Relaxed structures: P42/nmc HfO2(001) on R3m GeTe(11-20)

6 cells of HfO2(001) on 3 of GeTe(11-20), with [100] along [1-100]; the film is strained by +1.5% and +0.5% in the plane and −0.2% along its normal. The learned potential PET-MAD placed the film on the substrate, for up to three pairs of terminations. DFT then relaxed up to 6 Å on each side of the interface, with the rest of the substrate held and the rest of the film rigid, and the same atoms of each slab alone.

The interface (33 Ge, 42 Hf, 84 O and 33 Te atoms), relaxed in r2SCAN+rVV10:
192
Lattice="-4.0385 6.0019 0 -8.92 -6.0019 0 0 0 53.76" pbc="T T F"
Te -9.135 -3.241 6.558
Te -8.854 2.761 6.558
Te -4.534 2.761 6.558
Ge -8.939 0.068 6.827
Ge -4.619 0.068 6.827
Ge -0.3 0.068 6.827
Ge -6.84 -3.065 8.438
Ge -6.559 2.937 8.438
Ge -2.24 2.937 8.438
Te -11.156 -0.219 8.631
Te -6.836 -0.219 8.631
Te -2.517 -0.219 8.631
Te -9.098 -3.207 10.825
Te -4.778 -3.207 10.825
Te -4.497 2.795 10.825
Ge -8.726 0.078 10.903
Ge -4.406 0.078 10.903
Ge -0.087 0.078 10.903
Ge -6.639 -3.014 12.888
Te -11.106 -0.207 12.888
Te -6.787 -0.207 12.888
Te -2.467 -0.207 12.888
Ge -6.358 2.988 12.888
Ge -2.038 2.988 12.888
Te -9.087 -3.208 14.976
Te -4.768 -3.208 14.976
Ge -8.658 -0.013 14.976
Ge -4.338 -0.013 14.976
Ge -0.019 -0.013 14.976
Te -4.487 2.794 14.976
Ge -6.639 -3.014 17.065
Te -11.106 -0.207 17.065
Te -6.787 -0.207 17.065
Te -2.467 -0.207 17.065
Ge -6.358 2.988 17.065
Ge -2.038 2.988 17.065
Te -9.087 -3.208 19.153
Te -4.768 -3.208 19.153
Ge -8.658 -0.013 19.153
Ge -4.338 -0.013 19.153
Ge -0.019 -0.013 19.153
Te -4.487 2.794 19.153
Ge -6.639 -3.014 21.241
Te -11.106 -0.207 21.241
Te -6.787 -0.207 21.241
Te -2.467 -0.207 21.241
Ge -6.358 2.988 21.241
Ge -2.038 2.988 21.241
Ge -8.747 0.04 23.227
Te -9.09 -3.24 23.323
Te -4.788 -3.201 23.3
Ge -4.383 0.039 23.279
Ge -0.07 0.009 23.271
Te -4.497 2.805 23.322
Te -6.92 -0.177 25.351
Te -2.553 -0.184 25.414
Ge -6.772 -3.018 25.483
Te -11.024 -0.244 25.545
Ge -2.036 2.881 25.524
Ge -6.522 3.024 25.498
Ge -8.846 0.205 27.26
Te -4.827 -3.063 27.42
Ge -4.678 0.097 27.373
Te -8.99 -3.36 27.479
Ge -0.237 -0.048 27.454
Te -4.546 2.793 27.452
O -12.89 -0.071 29.502
O -4.476 0.296 29.479
O -7.524 -1.656 29.67
O -9.88 1.029 29.687
O -6.622 3.447 29.735
O -2.221 2.87 29.758
Hf -5.437 1.929 30.343
Hf -6.497 -3.245 30.407
Hf -9.905 -4.445 30.529
Hf -8.534 -0.229 30.527
Hf -3.554 -1.148 30.614
Hf -3.036 4.491 30.577
O -7.051 1.027 31.181
O -2.103 0.078 31.34
O -8.173 -3.842 31.405
O -5.222 -1.995 31.404
O -10.191 -1.063 31.447
O -4.33 3.211 31.503
O -4.708 0.756 32.133
O -12.646 -0.342 32.24
O -9.805 1.717 32.238
O -7.863 -1.109 32.337
O -1.726 2.506 32.333
O -6.929 3.882 32.379
Hf -6.404 0.076 33.096
Hf -7.414 -4.972 33.191
Hf -4.519 -2.973 33.249
Hf -9.463 -1.993 33.246
Hf -3.498 2.011 33.227
Hf -5.459 5.041 33.171
O -7.482 1.449 34.099
O -8.428 -3.536 34.188
O -5.554 -1.474 34.155
O -10.513 -0.51 34.187
O -2.528 0.433 34.174
O -4.549 3.493 34.194
O -5.003 1.016 34.727
O -5.938 -3.978 34.767
O -3.121 -2.079 34.843
O -8.112 -1.071 34.833
O -0.062 -0.005 34.762
O -2.068 2.997 34.775
Hf -7.007 -2.509 35.773
Hf -4.034 -0.509 35.773
Hf -9.026 0.492 35.773
Hf -1.061 1.492 35.773
Hf -6.053 2.492 35.773
Hf -3.08 4.493 35.773
O -8.492 -3.511 36.805
O -5.519 -1.51 36.805
O -10.511 -0.51 36.805
O -2.546 0.49 36.805
O -7.538 1.491 36.805
O -4.565 3.491 36.805
O -5.997 -4.013 37.318
O -3.023 -2.012 37.318
O -8.016 -1.012 37.318
O -0.05 -0.011 37.318
O -5.043 0.989 37.318
O -2.069 2.99 37.318
Hf -7.485 -5.012 38.35
Hf -4.512 -3.011 38.35
Hf -9.505 -2.011 38.35
Hf -1.539 -1.01 38.35
Hf -6.531 -0.01 38.35
Hf -3.558 1.991 38.35
O -8.491 -3.509 39.372
O -5.518 -1.508 39.372
O -10.511 -0.508 39.372
O -2.545 0.493 39.372
O -7.537 1.493 39.372
O -4.564 3.494 39.372
O -5.997 -4.01 39.892
O -3.023 -2.01 39.892
O -8.016 -1.009 39.892
O -0.05 -0.009 39.892
O -5.043 0.991 39.892
O -2.069 2.992 39.892
Hf -7.007 -2.509 40.913
Hf -4.034 -0.509 40.913
Hf -9.026 0.492 40.913
Hf -1.061 1.492 40.913
Hf -6.053 2.492 40.913
Hf -3.08 4.493 40.913
O -8.488 -3.516 41.916
O -5.515 -1.516 41.916
O -10.508 -0.515 41.916
O -2.542 0.485 41.916
O -7.534 1.485 41.916
O -4.561 3.486 41.916
O -5.992 -4.013 42.53
O -3.018 -2.013 42.53
O -8.011 -1.012 42.53
O -0.045 -0.012 42.53
O -5.038 0.989 42.53
O -2.064 2.989 42.53
Hf -7.488 -5.005 43.521
Hf -4.514 -3.004 43.521
Hf -9.507 -2.004 43.521
Hf -1.541 -1.004 43.521
Hf -6.534 -0.003 43.521
Hf -3.56 1.997 43.521
O -8.471 -3.489 44.473
O -5.498 -1.489 44.473
O -10.49 -0.488 44.473
O -2.524 0.512 44.473
O -7.517 1.513 44.473
O -4.544 3.513 44.473
O -5.967 -3.984 45.229
O -2.994 -1.983 45.229
O -7.986 -0.983 45.229
O -0.02 0.017 45.229
O -5.013 1.018 45.229
O -2.04 3.018 45.229
Hf -6.981 -2.486 46.135
Hf -4.008 -0.485 46.135
Hf -9.001 0.515 46.135
Hf -1.035 1.515 46.135
Hf -6.027 2.516 46.135
Hf -3.054 4.516 46.135
O -8.469 -3.482 47.072
O -5.496 -1.482 47.072
O -10.489 -0.481 47.072
O -2.523 0.519 47.072
O -7.515 1.519 47.072
O -4.542 3.52 47.072

The strained slab of P42/nmc HfO2(001) alone (42 Hf and 84 O atoms), relaxed in r2SCAN+rVV10:
126
Lattice="-4.0385 6.0019 0 -8.92 -6.0019 0 0 0 30.72" pbc="T T F"
O -7.589 -1.717 6.625
O -4.431 0.408 6.625
O -9.608 1.284 6.625
O -6.45 3.409 6.625
O -10.908 -3 6.678
O -12.93 -0.001 6.678
Hf -6.51 -3.225 7.508
Hf -3.442 -1.16 7.509
Hf -8.529 -0.224 7.509
Hf -5.462 1.841 7.508
Hf -9.926 -4.465 7.586
Hf -11.945 -1.464 7.586
O -5.113 -1.989 8.301
O -7.133 1.012 8.302
O -8.187 -3.888 8.467
O -10.208 -0.884 8.469
O -2.198 0.145 8.469
O -4.215 3.144 8.466
O -10.648 -3.391 9.347
O -7.835 -1.185 9.309
O -12.669 -0.392 9.347
O -4.834 0.835 9.309
O -9.854 1.817 9.309
O -6.852 3.835 9.309
Hf -4.483 -2.925 10.225
Hf -6.502 0.076 10.226
Hf -7.452 -4.962 10.252
Hf -9.471 -1.96 10.254
Hf -1.479 -0.942 10.254
Hf -3.496 2.059 10.251
O -8.428 -3.464 11.232
O -5.477 -1.45 11.166
O -10.448 -0.461 11.233
O -2.505 0.524 11.233
O -7.497 1.551 11.166
O -4.523 3.523 11.232
O -8.945 -5.944 11.815
O -5.95 -3.94 11.825
O -10.961 -2.942 11.815
O -3.006 -1.959 11.825
O -7.971 -0.94 11.825
O -5.029 1.04 11.825
Hf -7.001 -2.465 12.814
Hf -4.027 -0.464 12.814
Hf -9.02 0.536 12.814
Hf -1.054 1.536 12.814
Hf -6.047 2.537 12.814
Hf -3.073 4.537 12.814
O -8.486 -3.467 13.846
O -5.512 -1.466 13.846
O -10.505 -0.466 13.846
O -2.539 0.535 13.846
O -7.532 1.535 13.846
O -4.558 3.536 13.846
O -5.99 -3.968 14.358
O -3.017 -1.967 14.358
O -8.009 -0.967 14.358
O -0.044 0.033 14.358
O -5.036 1.034 14.358
O -2.063 3.034 14.358
Hf -7.479 -4.967 15.391
Hf -4.505 -2.967 15.391
Hf -9.498 -1.966 15.391
Hf -1.532 -0.966 15.391
Hf -6.525 0.034 15.391
Hf -3.551 2.035 15.391
O -8.485 -3.464 16.413
O -5.512 -1.464 16.413
O -10.504 -0.463 16.413
O -2.538 0.537 16.413
O -7.531 1.537 16.413
O -4.558 3.538 16.413
O -5.99 -3.966 16.933
O -3.017 -1.965 16.933
O -8.009 -0.965 16.933
O -0.044 0.035 16.933
O -5.036 1.036 16.933
O -2.063 3.036 16.933
Hf -7.001 -2.465 17.953
Hf -4.027 -0.464 17.953
Hf -9.02 0.536 17.953
Hf -1.054 1.536 17.953
Hf -6.047 2.537 17.953
Hf -3.073 4.537 17.953
O -8.482 -3.472 18.957
O -5.509 -1.471 18.957
O -10.501 -0.471 18.957
O -2.535 0.53 18.957
O -7.528 1.53 18.957
O -4.554 3.531 18.957
O -5.985 -3.969 19.571
O -3.012 -1.968 19.571
O -8.005 -0.968 19.571
O -0.039 0.033 19.571
O -5.031 1.033 19.571
O -2.058 3.034 19.571
Hf -7.481 -4.961 20.562
Hf -4.508 -2.96 20.562
Hf -9.501 -1.96 20.562
Hf -1.535 -0.959 20.562
Hf -6.527 0.041 20.562
Hf -3.554 2.042 20.562
O -8.465 -3.445 21.514
O -5.491 -1.444 21.514
O -10.484 -0.444 21.514
O -2.518 0.557 21.514
O -7.511 1.557 21.514
O -4.537 3.558 21.514
O -8.934 -5.94 22.27
O -5.96 -3.939 22.27
O -10.953 -2.939 22.27
O -2.987 -1.939 22.27
O -7.98 -0.938 22.27
O -5.006 1.062 22.27
Hf -9.948 -4.442 23.176
Hf -6.975 -2.441 23.176
Hf -11.968 -1.441 23.176
Hf -4.002 -0.441 23.176
Hf -8.994 0.56 23.176
Hf -6.021 2.56 23.176
O -8.463 -3.438 24.113
O -5.49 -1.437 24.113
O -10.482 -0.437 24.113
O -2.516 0.564 24.113
O -7.509 1.564 24.113
O -4.536 3.565 24.113
